Relaxed structures from a DFT study of these cases:
- an As dangling bond (backed by one As, one Ga and one In) with added F near the interface of Al2O3 on As-terminated In0.5Ga0.5As(001)
- an As dangling bond (backed by one As, one Ga and one In) near the interface of Al2O3 on As-terminated In0.5Ga0.5As(001)

They can include metastable forms and reference structures, such as a clean host or a free molecule. Learned potentials proposed many of the starting structures, and made any amorphous part.

A periodic cell (Al58As56FGa24H3In24O81, charge +2), relaxed in r2SCAN:
247
Lattice="11.849 0 0 0 11.7451 0 -0.5169 -0.4714 31.2563" pbc="T T T"
As 8.482 7.892 0.092
As 7.998 2.244 0.182
As 4.16 4.834 0.179
As 0.611 6.622 0.227
As 0.929 0.768 0.326
As 10.643 4.916 0.306
H 5.227 5.91 0.311
As 9.885 9.96 0.372
In 6.404 9.246 0.919
As 3.829 9.475 0.99
In 0.038 2.934 1.531
In 5.726 3.156 1.616
Ga 8.664 0.371 1.688
Ga 2.483 5.874 1.668
In 11.778 8.711 1.752
Ga 2.629 11.696 1.844
Ga 9.139 6.022 1.858
As 3.868 7.637 2.763
As 4.216 1.491 3.018
As 7.404 4.621 3.02
As 7.524 10.364 3.013
As 10.152 1.681 3.108
As 1.482 4.316 3.23
As 1.306 10.287 3.325
As 10.235 7.453 3.445
In 5.798 0.04 4.547
In 5.786 6.098 4.474
Ga 2.921 2.947 4.632
Ga 8.695 3.06 4.586
In 11.584 0.142 4.674
In -0.073 5.8 4.748
Ga 2.733 8.849 4.665
Ga 8.799 8.935 4.719
As 7.363 1.53 6.025
As 4.238 4.539 5.987
As 4.198 10.305 6.034
As 1.497 1.507 6.069
As 10.064 4.414 6.131
As 1.479 7.348 6.15
As 7.335 7.476 6.067
As 10.097 10.383 6.184
In 5.785 3.014 7.533
Ga 2.835 0.021 7.553
Ga 8.696 0.084 7.596
In 11.716 2.938 7.585
Ga 2.842 5.886 7.577
Ga 8.693 5.926 7.559
In 11.707 8.835 7.614
In 5.744 8.881 7.62
As 4.191 1.507 9.002
As 10.102 1.482 9.04
As 1.455 4.436 9.022
As 7.357 4.455 9.039
As 4.183 7.332 9.037
As 10.06 7.369 9.035
As 1.479 10.306 9.039
As 7.361 10.346 9.056
In -0.159 -0.003 10.53
Ga 2.803 2.946 10.495
Ga 8.742 2.962 10.492
In 11.64 5.851 10.513
Ga 2.801 8.769 10.511
Ga 8.711 8.85 10.541
In 5.769 0.045 10.561
In 5.727 5.868 10.568
As 4.211 10.197 11.942
As 1.416 1.516 11.956
As 7.39 1.542 11.99
As 10.096 4.34 12.009
As 4.148 4.356 12.026
As 1.388 7.309 11.957
As 7.337 7.35 11.982
As 10.11 10.281 12.014
Ga 2.806 -0.044 13.279
Ga 2.68 5.784 13.448
Ga 8.669 5.816 13.4
Ga 8.772 0.084 13.461
In -0.176 8.752 13.506
In -0.163 2.9 13.579
In 5.799 2.942 13.555
In 5.764 8.758 13.568
As 4.147 1.332 14.779
As 1.454 10.348 14.792
As 4.026 7.214 14.891
As 9.99 7.223 14.871
As 7.429 10.362 14.871
As 7.328 4.506 15.047
As 10.135 1.43 15.115
As 1.398 4.349 15.108
Ga 2.861 8.934 16.256
Ga 8.792 8.861 16.312
In 5.629 -0.132 16.366
Ga 2.784 2.616 16.394
Ga 8.697 2.995 16.467
In 11.527 5.842 16.499
In -0.083 -0.155 16.59
In 5.498 5.792 16.563
As 0.774 8.041 17.476
As 6.599 8.015 17.511
H 8.426 0.376 17.73
As 2.118 0.665 17.777
As 7.316 1.413 17.759
As 4.542 3.586 17.753
As 10.662 9.538 17.914
As 4.691 9.652 17.857
As 9.991 4.498 18.231
H 1.124 7.78 18.928
Al 2.969 3.872 19.477
O 1.367 4.581 19.797
O 6.833 5.84 19.819
O 9.538 11.42 19.779
Al -0.203 3.661 19.863
Al 6.875 7.775 19.918
O -0.059 1.869 19.995
Al 8.594 5.652 19.967
Al 1.523 0.973 20.107
Al 7.396 1.688 20.204
O 6.886 9.53 20.249
O 4.412 0.241 20.376
O 8.747 7.423 20.389
Al 10.341 0.968 20.532
O 9.077 2.26 20.525
O 3.77 5.063 20.626
Al 8.265 10.598 20.565
Al 5.553 10.725 20.641
O 2.685 2.406 20.722
O 5.997 2.703 20.741
O 7.046 0.103 20.939
Al 4.423 1.839 20.858
Al 5.429 5.66 20.88
Al 2.09 5.731 21.12
O 5.407 7.425 21.105
O 1.109 -0.216 21.308
O 2.598 7.408 21.512
O 11.074 3.812 21.57
O 8.674 4.896 21.597
O 0.358 6.313 21.667
Al 9.81 8.168 21.664
O -0.346 8.818 21.928
O 9.082 9.783 21.915
Al 9.284 3.266 22
Al 4.119 8.207 22.074
O 4.704 9.927 22.067
O 10.432 0.646 22.316
O 6.178 5.043 22.416
Al 0.631 10.33 22.434
Al 6.112 3.245 22.491
O 1.888 4.581 22.549
Al 1.038 7.763 22.485
O 4.346 2.522 22.576
O 7.741 2.484 22.643
Al 0.107 4.892 22.641
Al 2.613 3.015 22.81
Al 7.846 5.831 22.915
O 9.233 7.083 22.978
O 1.882 9.306 23.13
Al 9.706 10.741 23.256
Al 11.276 1.699 23.465
O 1.149 2.184 23.476
Al 4.79 10.857 23.626
O 10.044 2.957 23.662
O 5.891 0.637 23.776
O 4.073 7.618 23.791
O 11.385 10.711 23.891
O 8.445 -0.085 24.026
Al 7.485 1.387 24.004
O 3.525 0.38 24.171
O 7.052 7.016 24.228
O 1.189 7.197 24.202
O 6.063 3.051 24.346
O 11.422 5.072 24.34
O 8.237 4.79 24.379
Al 4.619 1.808 24.458
O 6.113 9.899 24.453
Al 8.761 7.643 24.601
Al 2.553 8.456 24.639
O 9.018 9.361 24.613
O 3.173 3.164 24.671
Al 5.388 7.122 24.846
Al 9.89 4.276 24.871
O 3.744 9.853 24.918
Al 6.649 4.501 25.148
Al 7.684 10.399 25.052
O -0.365 1.339 25.247
Al 1.454 2.288 25.304
O 5.12 5.399 25.327
Al 0.812 5.896 25.381
Al -0.25 11.282 25.563
Al 2.951 11.31 25.705
O 8.03 1.623 25.759
Al 3.614 4.489 25.821
O 9.595 6.823 25.869
O 2.482 5.771 25.965
O 1.302 10.613 25.997
Al 5.274 9.797 26.073
O 2.397 1.175 26.313
O 4.976 1.756 26.288
O 0.955 3.606 26.303
O 9.883 3.456 26.402
O 5.349 8.031 26.394
O 2.229 8.308 26.425
Al 9.767 1.572 26.491
O 10.266 -0.203 26.7
Al 6.632 2.135 26.716
O 6.992 10.395 26.68
O 6.809 3.92 26.782
O 0.29 6.49 27.047
O 4.223 10.913 27.038
Al 10.576 7.461 27.133
O 11.17 9.103 27.245
O 3.54 3.667 27.441
Al 1.121 9.419 27.424
Al 3.527 1.853 27.529
Al 2.234 6.82 27.504
Al 1.122 3.52 28.045
Al 5.212 7.482 28.092
Al 9.754 3.737 28.18
O 3.905 6.317 28.198
O 9.581 1.958 28.313
O 8.284 8.492 28.255
Al 10.548 10.508 28.288
O 6.972 1.712 28.367
Al 6.776 4.704 28.362
Al 7.546 10.065 28.359
O 6.603 6.451 28.46
O 0.469 10.923 28.487
O 1.835 1.969 28.664
O -0.464 4.106 28.668
O 8.48 4.831 28.72
O 1.777 5.149 28.685
O 10.249 6.718 28.704
O 1.71 8.206 28.776
Al 4.602 11.002 28.797
O 8.914 11.146 28.832
O 4.411 1.155 28.943
Al 3.668 4.707 28.938
Al 8.417 6.861 28.928
Al -0.024 5.817 28.991
O 4.523 8.84 28.964
Al 8.369 1.02 29.227
O 5.476 3.865 29.207
O 6.256 10.771 29.294
Al 1.516 0.304 29.423
O 2.914 10.8 29.506
Al 5.742 2.101 29.606
Al 2.951 8.998 29.751
F 10.455 9.506 29.913

A periodic cell (Al58As56FGa24H3In24O81), relaxed in r2SCAN:
247
Lattice="11.849 0 0 0 11.7451 0 -0.5169 -0.4714 31.2563" pbc="T T T"
As 7.935 2.442 0.134
As 0.95 0.815 0.203
As 4.083 4.756 0.177
As 10.592 4.859 0.35
As 8.027 7.747 0.266
H 5.17 5.8 0.393
As 0.566 6.575 0.405
As 3.405 9.33 0.614
As 9.071 9.78 1.283
Ga 8.66 0.474 1.368
In -0.017 2.828 1.52
In 5.681 8.573 1.525
Ga 2.629 11.469 1.556
In 5.645 3.032 1.68
Ga 2.527 5.76 1.843
Ga 8.972 5.93 1.857
In 11.579 8.636 1.901
As 4.16 1.255 2.966
As 10.098 1.444 3.104
As 7.358 4.428 3.131
As 4.114 7.135 3.189
As 7.41 9.816 3.164
As 1.458 4.097 3.279
As 1.37 10.13 3.262
As 10.169 7.176 3.55
In 5.841 11.664 4.51
Ga 2.883 2.666 4.648
Ga 8.691 2.866 4.582
Ga 2.797 8.636 4.65
In 11.558 11.574 4.643
In 5.679 5.699 4.712
In -0.057 5.581 4.804
Ga 8.693 8.544 4.888
As 4.235 10.142 6.024
As 1.426 1.249 6.084
As 7.387 1.337 6.069
As 4.165 4.15 6.166
As 10.057 4.2 6.176
As 7.268 7.119 6.249
As 1.483 7.177 6.175
As 10.046 10.121 6.204
In 5.781 2.722 7.635
In 11.709 2.727 7.6
Ga 2.81 5.671 7.606
In 11.691 8.63 7.634
Ga 2.827 11.556 7.552
Ga 8.706 11.611 7.613
Ga 8.695 5.679 7.653
In 5.721 8.689 7.65
As 4.161 1.26 9.082
As 10.092 1.288 9.071
As 1.423 4.237 9.066
As 7.344 4.22 9.113
As 4.151 7.145 9.066
As 10.061 7.17 9.092
As 1.472 10.102 9.062
As 7.347 10.157 9.089
Ga 2.797 2.769 10.52
Ga 8.746 2.766 10.535
Ga 2.79 8.587 10.54
In -0.145 11.569 10.535
In 5.725 5.702 10.577
In 11.641 5.67 10.555
Ga 8.708 8.677 10.558
In 5.768 11.583 10.613
As 1.407 1.354 11.986
As 7.381 1.371 12.028
As 4.14 4.205 12.045
As 10.09 4.171 12.049
As 1.382 7.141 12
As 7.322 7.197 12.005
As 4.195 10.017 11.993
As 10.104 10.135 12.026
Ga 2.81 -0.184 13.304
Ga 8.672 5.68 13.405
Ga 8.786 -0.051 13.479
Ga 2.689 5.637 13.477
In -0.173 8.626 13.506
In -0.15 2.757 13.606
In 5.808 2.816 13.563
In 5.769 8.611 13.603
As 4.151 1.221 14.791
As 1.434 10.231 14.81
As 4.02 7.082 14.924
As 9.983 7.114 14.865
As 7.434 10.248 14.885
As 10.137 1.313 15.147
As 1.403 4.22 15.136
As 7.329 4.398 15.056
Ga 2.862 8.837 16.253
Ga 8.796 8.754 16.312
In 5.649 -0.219 16.372
Ga 2.793 2.493 16.42
Ga 8.709 2.911 16.473
In 11.538 5.761 16.478
In 5.527 5.7 16.585
In -0.078 11.488 16.625
As 0.771 7.95 17.489
As 6.592 7.959 17.501
H 8.435 0.316 17.753
As 2.128 0.556 17.799
As 7.327 1.353 17.779
As 4.56 3.502 17.762
As 4.667 9.582 17.842
As 10.655 9.435 17.923
As 9.987 4.5 18.231
H 1.101 7.661 18.94
Al 3.008 3.967 19.445
O 9.628 -0.249 19.738
O 1.407 4.681 19.742
O 6.876 5.915 19.816
Al -0.162 3.756 19.855
Al 6.921 7.865 19.901
O 0.005 1.968 19.964
Al 8.633 5.725 19.955
Al 1.575 1.06 20.097
Al 7.476 1.761 20.214
O 6.947 9.642 20.168
O 4.549 0.375 20.3
O 8.778 7.501 20.384
Al 10.418 1.045 20.509
O 9.152 2.335 20.517
Al 8.349 10.682 20.523
O 2.746 2.503 20.637
O 3.822 5.186 20.552
Al 5.653 10.852 20.643
O 6.104 2.814 20.705
Al 4.503 1.985 20.761
Al 5.475 5.773 20.874
O 7.151 0.183 20.971
Al 2.127 5.863 21.041
O 5.456 7.542 21.079
O 1.145 -0.106 21.308
O 2.635 7.54 21.412
O 11.14 3.909 21.562
O 8.747 4.971 21.577
O 0.389 6.416 21.599
Al 9.85 8.259 21.653
O -0.312 8.917 21.868
O 9.122 9.874 21.89
Al 9.357 3.339 22.002
Al 4.144 8.348 22.007
O 4.753 10.063 22.017
O 10.509 0.719 22.279
O 6.251 5.154 22.395
Al 1.079 7.874 22.404
Al 0.636 10.435 22.418
O 4.412 2.687 22.489
Al 6.186 3.351 22.46
O 1.978 4.767 22.486
O 7.806 2.575 22.631
Al 0.181 5.007 22.622
Al 2.7 3.205 22.764
Al 7.943 5.907 22.899
O 9.272 7.187 22.977
O 1.931 9.417 23.037
O 1.22 2.42 23.324
Al 9.728 10.823 23.258
Al 11.404 1.789 23.381
Al 4.818 11.009 23.581
O 5.912 0.79 23.735
O 10.121 2.993 23.651
O 4.106 7.755 23.71
O 11.396 10.747 23.874
O 8.483 0.039 24.021
Al 7.508 1.503 24.009
O 3.553 0.549 24.094
O 1.227 7.306 24.105
O 6.123 3.204 24.309
O 11.443 5.18 24.31
O 7.089 7.034 24.252
Al 4.646 1.977 24.416
O 8.342 4.862 24.35
O 6.153 10.045 24.382
O 9.028 9.452 24.541
O 3.221 3.326 24.598
Al 8.8 7.73 24.62
Al 2.584 8.604 24.557
Al 5.388 7.229 24.787
O 3.784 10.005 24.837
Al 9.969 4.276 24.882
Al 7.721 10.495 25.011
O -0.052 1.386 25.066
Al 6.689 4.712 25.065
Al 1.488 2.401 25.218
O 5.104 5.521 25.242
Al 0.83 6.059 25.337
Al -0.19 -0.317 25.524
Al 3.013 -0.26 25.642
O 7.928 1.71 25.793
Al 3.612 4.642 25.777
O 2.5 5.935 25.934
O 9.588 6.995 25.945
O 1.385 10.755 25.877
Al 5.312 9.904 26
O 4.946 2.007 26.235
O 0.989 3.747 26.217
O 2.457 1.338 26.263
O 5.34 8.14 26.312
O 2.261 8.463 26.305
O 9.883 3.462 26.436
O 10.29 0.022 26.59
O 7.059 10.357 26.63
Al 9.554 1.643 26.653
Al 6.569 2.404 26.686
O 6.832 4.17 26.715
O 4.376 11.153 26.888
O 0.322 6.679 26.958
O 11.206 9.285 27.123
Al 10.633 7.613 27.181
Al 1.16 9.607 27.308
O 3.533 3.891 27.42
Al 3.502 2.078 27.496
Al 2.204 7.034 27.451
Al 1.108 3.701 27.965
Al 5.241 7.679 28.047
O 3.872 6.575 28.232
Al 9.703 3.789 28.262
Al 6.777 4.905 28.316
Al 7.643 10.147 28.306
Al 10.646 10.63 28.325
O 0.54 11.166 28.293
O 9.364 2.041 28.404
O 6.872 2.095 28.357
O 6.611 6.634 28.422
O 8.302 8.576 28.4
O 1.844 2.177 28.589
O 11.363 4.202 28.643
O 1.802 8.475 28.634
O 8.477 4.983 28.739
O 1.733 5.321 28.688
Al 4.731 11.286 28.652
O 8.967 11.259 28.707
O 10.313 6.842 28.765
O 4.714 9.201 28.788
O 4.424 1.411 28.886
Al 3.632 4.937 28.93
Al 8.449 6.961 29.044
O 6.485 11.282 29.079
Al 8.004 0.937 29.164
O 5.424 4.182 29.191
Al -0.053 5.868 29.176
O 3.002 11.085 29.247
Al 1.557 0.49 29.298
Al 5.652 2.439 29.611
Al 3.067 9.309 29.571
F 10.703 9.667 29.732

A periodic cell (Al58As56FGa24H3In24O81), relaxed in r2SCAN:
247
Lattice="11.849 0 0 0 11.7451 0 -0.5169 -0.4714 31.2563" pbc="T T T"
F 10.719 9.561 0.043
As 0.965 0.786 0.223
As 7.921 2.051 0.246
As 4.138 4.684 0.191
As 7.994 7.639 0.205
As 10.607 4.812 0.319
As 0.665 6.423 0.269
H 5.221 5.73 0.413
As 3.423 9.382 0.65
In 11.767 2.773 1.55
Ga 2.653 11.516 1.626
In 5.725 2.942 1.673
In 0.04 8.52 1.717
In 5.681 8.679 1.651
Ga 2.55 5.676 1.819
Ga 9.009 5.916 1.842
Ga 8.478 11.685 1.756
As 4.099 1.336 3.026
As 10.049 1.362 3.075
As 7.381 4.417 3.111
As 4.093 7.127 3.189
As 7.192 10.158 3.232
As 1.358 4.139 3.29
As 1.358 10.149 3.273
As 10.14 7.411 3.367
Ga 8.669 2.818 4.562
Ga 2.809 2.75 4.665
In 5.695 5.705 4.688
In 11.656 5.731 4.711
Ga 2.759 8.641 4.667
Ga 8.636 8.767 4.742
In 11.547 11.619 4.656
In 5.616 11.672 4.662
As 1.393 1.296 6.105
As 7.305 1.363 6.079
As 10.005 4.261 6.109
As 7.275 7.233 6.133
As 4.084 10.149 6.14
As 4.142 4.203 6.164
As 1.414 7.19 6.163
As 10.014 10.181 6.2
Ga 8.649 -0.084 7.602
In 5.742 2.771 7.647
In 11.653 2.804 7.562
Ga 2.767 5.706 7.595
Ga 8.649 5.752 7.584
In 5.702 8.706 7.628
In 11.641 8.663 7.623
Ga 2.726 11.59 7.619
As 10.046 1.351 9.047
As 4.118 1.299 9.093
As 1.385 4.27 9.059
As 7.308 4.298 9.089
As 4.112 7.182 9.055
As 10.013 7.201 9.077
As 1.381 10.134 9.102
As 7.31 10.186 9.081
In 11.627 -0.118 10.544
Ga 2.758 2.805 10.522
Ga 8.704 2.826 10.51
In 11.602 5.706 10.539
Ga 2.75 8.623 10.535
In 5.731 -0.131 10.605
In 5.68 5.742 10.572
Ga 8.668 8.708 10.551
As 1.367 1.387 11.988
As 7.35 1.411 12.011
As 4.105 4.239 12.049
As 10.056 4.209 12.043
As 1.346 7.17 11.996
As 7.284 7.228 12.006
As 4.158 10.05 11.99
As 10.055 10.167 12.034
Ga 2.774 -0.152 13.301
Ga 8.641 5.713 13.402
Ga 8.741 -0.018 13.475
Ga 2.655 5.671 13.476
In -0.206 8.659 13.501
In -0.183 2.796 13.601
In 5.78 2.845 13.554
In 5.732 8.644 13.598
As 4.125 1.249 14.788
As 1.409 10.253 14.814
As 3.99 7.111 14.929
As 9.954 7.14 14.868
As 7.396 10.277 14.888
As 10.112 1.339 15.14
As 1.373 4.252 15.14
As 7.307 4.42 15.058
Ga 8.765 8.781 16.308
Ga 2.837 8.861 16.266
In 5.608 -0.202 16.375
Ga 2.771 2.526 16.412
Ga 8.688 2.925 16.468
In 11.51 5.788 16.486
In -0.104 -0.23 16.617
In 5.506 5.723 16.577
As 0.74 7.978 17.499
As 6.57 7.975 17.513
H 8.418 0.317 17.733
As 2.108 0.586 17.786
As 7.314 1.359 17.774
As 4.547 3.521 17.759
As 10.623 9.465 17.921
As 4.648 9.598 17.862
As 9.986 4.509 18.256
H 1.063 7.689 18.952
Al 3.006 3.975 19.449
O 9.622 -0.227 19.749
O 1.405 4.688 19.774
O 6.875 5.91 19.834
Al -0.167 3.772 19.891
Al 6.916 7.857 19.909
O 0.006 1.985 19.985
Al 8.631 5.716 19.973
Al 1.578 1.075 20.084
Al 7.487 1.754 20.201
O 6.948 9.632 20.187
O 4.543 0.364 20.318
O 8.777 7.494 20.392
Al 10.417 1.062 20.515
O 9.152 2.349 20.534
Al 8.35 10.677 20.519
O 2.755 2.511 20.642
O 3.822 5.18 20.57
O 6.118 2.804 20.709
Al 5.652 10.844 20.655
Al 4.512 1.981 20.752
Al 5.474 5.764 20.889
O 7.154 0.179 20.97
Al 2.128 5.856 21.066
O 5.451 7.532 21.095
O 1.152 -0.106 21.282
O 2.625 7.533 21.429
O 11.16 3.886 21.624
O 8.742 4.963 21.602
Al 9.858 8.25 21.648
O 0.386 6.393 21.651
O -0.294 8.904 21.839
O 9.139 9.873 21.884
Al 9.354 3.338 22.034
Al 4.136 8.336 22.02
O 4.763 10.046 22.04
O 10.511 0.748 22.293
O 6.246 5.138 22.413
Al 1.073 7.863 22.425
Al 0.667 10.412 22.367
O 4.425 2.664 22.49
Al 6.195 3.33 22.463
O 2.012 4.784 22.527
O 7.817 2.558 22.658
Al 2.731 3.213 22.749
Al 0.21 4.992 22.69
Al 7.932 5.904 22.919
O 9.293 7.167 22.972
O 1.95 9.409 23.039
Al 9.749 10.841 23.232
Al 11.429 1.855 23.343
O 1.255 2.438 23.298
Al 4.828 10.98 23.603
O 5.915 0.756 23.721
O 10.121 3.014 23.699
O 4.096 7.725 23.722
O 11.427 10.717 23.821
O 8.5 0.013 24.045
Al 7.501 1.469 24.016
O 3.562 0.507 24.126
O 7.103 7.068 24.237
O 1.177 7.354 24.153
O 6.12 3.159 24.307
Al 4.661 1.939 24.427
O 8.317 4.866 24.388
O -0.387 5.181 24.381
O 6.175 10.043 24.42
O 9.088 9.432 24.542
O 3.24 3.286 24.614
Al 8.845 7.709 24.613
Al 2.584 8.588 24.578
Al 5.398 7.191 24.777
Al 9.961 4.309 24.928
O 3.796 9.959 24.87
O 0.013 1.376 24.999
Al 7.764 10.44 25.029
Al 6.666 4.641 25.089
Al 1.559 2.365 25.21
O 5.095 5.489 25.246
Al -0.099 -0.304 25.398
Al 0.743 6.172 25.427
Al 3.052 -0.309 25.683
O 7.925 1.66 25.812
Al 3.575 4.626 25.791
O 9.696 6.966 25.903
O 1.387 10.715 25.936
O 2.43 5.899 25.958
Al 5.365 9.843 26.028
O 4.985 1.925 26.245
O 2.493 1.282 26.292
O 1.021 3.628 26.266
O 5.328 8.083 26.313
O 2.234 8.41 26.334
O 10.371 0.055 26.499
O 9.863 3.458 26.467
Al 9.555 1.672 26.612
O 6.811 4.097 26.731
O 7.167 10.178 26.665
Al 6.583 2.33 26.758
O 4.446 11.096 26.9
O 0.285 6.673 27.143
O 11.183 9.284 27.299
O 3.596 3.84 27.414
Al 10.329 7.714 27.359
Al 1.17 9.541 27.366
Al 3.56 2.026 27.517
Al 2.226 6.98 27.503
Al 1.148 3.603 27.994
Al 5.244 7.614 28.041
Al 10.708 10.875 28.024
O 8.633 8.37 28.149
O 3.894 6.511 28.247
Al 9.726 3.697 28.34
Al 6.769 4.845 28.32
O 9.427 1.915 28.389
O 6.95 2.047 28.425
O 6.654 6.598 28.357
Al 7.804 9.941 28.356
O 0.558 11.134 28.391
O 1.932 2.117 28.636
O -0.451 4.122 28.63
O 1.791 5.23 28.667
O 1.856 8.449 28.681
O 9.124 11.111 28.735
Al 4.82 11.236 28.654
O 8.463 4.879 28.75
O 4.774 9.144 28.807
O 4.517 1.347 28.888
O 10.287 6.719 28.856
Al 3.66 4.859 28.953
Al -0.001 5.842 28.968
O 6.615 11.18 28.988
Al 8.451 6.797 29.09
Al 8.027 0.794 29.195
O 5.455 4.113 29.221
O 3.065 11.047 29.234
Al 1.638 0.46 29.377
Al 3.132 9.284 29.609
Al 5.719 2.368 29.703
As 8.334 9.41 31.208

A periodic cell (Al58As56FGa24H3In24O81), relaxed in r2SCAN:
247
Lattice="11.849 0 0 0 11.7451 0 -0.5169 -0.4714 31.2563" pbc="T T T"
As 7.938 2.14 0.212
As 4.14 4.734 0.207
As 8.171 7.787 0.233
As 0.963 0.779 0.252
As 10.695 4.882 0.401
H 5.254 5.759 0.367
As 0.701 6.565 0.492
As 3.496 9.378 0.643
As 9.686 9.739 0.644
In 5.838 8.76 1.524
In 0.013 2.813 1.565
Ga 2.69 11.502 1.604
Ga 8.559 0.126 1.682
In 5.729 2.987 1.689
Ga 2.655 5.767 1.904
Ga 9.041 5.969 1.85
In 11.732 8.621 1.969
As 4.157 1.319 3.02
As 10.134 1.436 3.099
As 7.419 4.448 3.108
As 7.374 10.191 3.14
As 4.237 7.229 3.175
As 1.475 4.152 3.305
As 1.452 10.169 3.324
As 10.16 7.275 3.546
In 5.752 -0.068 4.607
Ga 8.73 2.865 4.575
Ga 2.898 2.743 4.68
In 5.753 5.749 4.693
Ga 2.868 8.669 4.683
In 11.624 11.655 4.666
In -0.076 5.652 4.801
Ga 8.703 8.77 4.784
As 1.462 1.322 6.129
As 7.372 1.388 6.078
As 4.201 10.183 6.129
As 4.212 4.228 6.167
As 10.062 4.246 6.171
As 1.503 7.215 6.171
As 7.322 7.254 6.169
As 10.084 10.211 6.207
Ga 8.709 -0.063 7.609
In 5.803 2.789 7.648
In 11.713 2.792 7.612
Ga 2.833 5.721 7.607
Ga 8.71 5.774 7.607
In 11.709 8.68 7.622
Ga 2.814 11.609 7.613
In 5.756 8.724 7.66
As 4.179 1.322 9.102
As 10.095 1.349 9.08
As 1.443 4.29 9.073
As 7.363 4.311 9.099
As 4.166 7.194 9.075
As 10.078 7.226 9.086
As 1.455 10.15 9.094
As 7.37 10.207 9.094
Ga 2.808 2.819 10.532
Ga 8.751 2.837 10.526
In 11.651 5.72 10.55
Ga 2.798 8.634 10.544
In -0.16 -0.123 10.552
In 5.782 -0.117 10.614
In 5.732 5.749 10.584
Ga 8.724 8.727 10.56
As 1.411 1.399 11.993
As 7.393 1.425 12.025
As 1.389 7.186 12.005
As 7.333 7.244 12.009
As 4.205 10.063 11.996
As 10.106 10.178 12.047
As 10.099 4.225 12.053
As 4.148 4.254 12.06
Ga 2.812 -0.146 13.305
Ga 8.678 5.726 13.409
Ga 8.783 -0.007 13.483
Ga 2.691 5.684 13.483
In -0.167 8.663 13.515
In -0.148 2.8 13.606
In 5.813 2.853 13.564
In 5.773 8.651 13.602
As 4.152 1.256 14.792
As 1.445 10.264 14.82
As 4.024 7.125 14.934
As 9.987 7.152 14.88
As 7.434 10.284 14.892
As 10.141 1.352 15.148
As 1.403 4.261 15.142
As 7.333 4.434 15.059
Ga 8.8 8.793 16.322
Ga 2.864 8.868 16.274
In 5.641 -0.193 16.369
Ga 2.792 2.531 16.412
Ga 8.708 2.941 16.47
In 11.537 5.79 16.492
In -0.078 -0.225 16.618
In 5.526 5.728 16.583
As 0.771 7.981 17.504
As 6.596 7.98 17.511
H 8.429 0.34 17.741
As 2.126 0.594 17.792
As 7.322 1.377 17.765
As 4.559 3.524 17.763
As 10.659 9.472 17.936
As 4.681 9.611 17.864
As 9.981 4.512 18.24
H 1.102 7.696 18.956
Al 2.991 3.952 19.439
O 9.587 -0.255 19.746
O 1.388 4.661 19.746
O 6.861 5.894 19.82
Al -0.183 3.74 19.858
Al 6.904 7.842 19.909
O -0.021 1.952 19.965
Al 8.617 5.707 19.969
Al 1.557 1.053 20.089
Al 7.446 1.746 20.197
O 6.922 9.611 20.196
O 4.495 0.355 20.315
O 8.759 7.482 20.396
Al 10.385 1.039 20.503
O 9.119 2.327 20.52
Al 8.311 10.667 20.527
O 3.8 5.163 20.561
Al 5.601 10.819 20.614
O 2.724 2.5 20.657
O 6.076 2.797 20.707
Al 4.479 1.965 20.767
O 7.102 0.167 20.946
Al 5.456 5.744 20.873
Al 2.108 5.841 21.039
O 5.435 7.511 21.082
O 1.127 -0.124 21.29
O 2.613 7.519 21.408
O 11.122 3.87 21.578
O 8.72 4.955 21.597
O 0.364 6.393 21.592
Al 9.829 8.241 21.659
O -0.327 8.895 21.854
O 9.107 9.863 21.888
Al 9.319 3.321 22.012
Al 4.125 8.313 22.008
O 4.708 10.032 22.006
O 10.483 0.723 22.281
O 6.22 5.128 22.402
Al 1.059 7.85 22.394
Al 0.631 10.405 22.386
O 4.394 2.652 22.501
Al 6.16 3.328 22.462
O 1.958 4.755 22.493
O 7.775 2.545 22.639
Al 0.158 4.99 22.62
Al 2.686 3.19 22.74
Al 7.906 5.895 22.916
O 9.269 7.159 22.985
O 1.908 9.391 23.045
Al 9.717 10.835 23.233
Al 11.385 1.824 23.35
O 1.214 2.405 23.311
Al 4.771 10.968 23.573
O 5.872 0.737 23.749
O 10.081 2.991 23.666
O 4.085 7.711 23.713
O 11.391 10.728 23.841
O 8.45 0.014 24.009
Al 7.456 1.474 24.013
O 3.511 0.507 24.107
O 1.219 7.274 24.088
O 7.075 7.053 24.224
O 6.099 3.144 24.312
O 11.422 5.159 24.306
Al 4.613 1.933 24.428
O 8.295 4.845 24.375
O 6.108 9.988 24.358
O 9.03 9.431 24.539
O 3.2 3.295 24.607
Al 8.792 7.708 24.622
Al 2.562 8.552 24.565
Al 5.379 7.181 24.78
O 3.741 9.961 24.845
Al 9.938 4.284 24.895
O -0.071 1.395 25.035
Al 7.683 10.443 24.958
Al 6.665 4.622 25.104
Al 1.494 2.389 25.207
O 5.103 5.474 25.259
Al 0.813 6.04 25.318
Al -0.165 -0.298 25.435
Al 2.991 -0.304 25.665
O 7.885 1.656 25.805
Al 3.593 4.605 25.799
O 2.479 5.898 25.933
O 9.564 6.937 25.942
Al 5.289 9.845 25.986
O 1.333 10.74 25.958
O 0.96 3.706 26.222
O 2.432 1.302 26.268
O 4.915 1.965 26.254
O 5.312 8.084 26.312
O 2.214 8.432 26.323
O 9.844 3.438 26.44
O 10.299 0.007 26.526
Al 9.514 1.639 26.614
O 7.058 10.284 26.589
Al 6.535 2.32 26.748
O 6.804 4.085 26.75
O 0.294 6.677 26.898
O 4.379 11.108 26.873
Al 10.59 7.519 27.218
O 11.128 9.219 27.257
O 3.487 3.844 27.442
Al 1.114 9.545 27.355
Al 3.472 2.026 27.526
Al 2.135 6.973 27.468
Al 1.08 3.654 27.967
Al 5.194 7.608 28.045
Al 10.577 10.751 28.057
O 3.819 6.517 28.243
Al 9.671 3.707 28.284
Al 6.739 4.831 28.35
O 8.322 8.457 28.313
Al 7.634 10.023 28.254
O 9.347 1.939 28.377
O 6.859 2.008 28.414
O 6.564 6.562 28.44
O 0.425 11.094 28.408
O 1.814 2.117 28.596
Al 4.712 11.21 28.64
O 11.331 4.099 28.673
O 1.668 5.275 28.704
O 1.755 8.421 28.665
O 8.977 11.131 28.695
O 8.445 4.902 28.761
O 10.315 6.739 28.805
O 4.678 9.145 28.772
O 4.411 1.331 28.9
Al 3.595 4.883 28.965
O 6.492 11.169 29.029
Al 8.426 6.87 29.062
Al 7.967 0.811 29.195
O 5.396 4.084 29.206
O 2.94 11.021 29.172
Al 1.521 0.446 29.342
Al -0.112 5.728 29.345
Al 3.038 9.26 29.579
Al 5.634 2.345 29.685
F 10.087 9.353 30.335
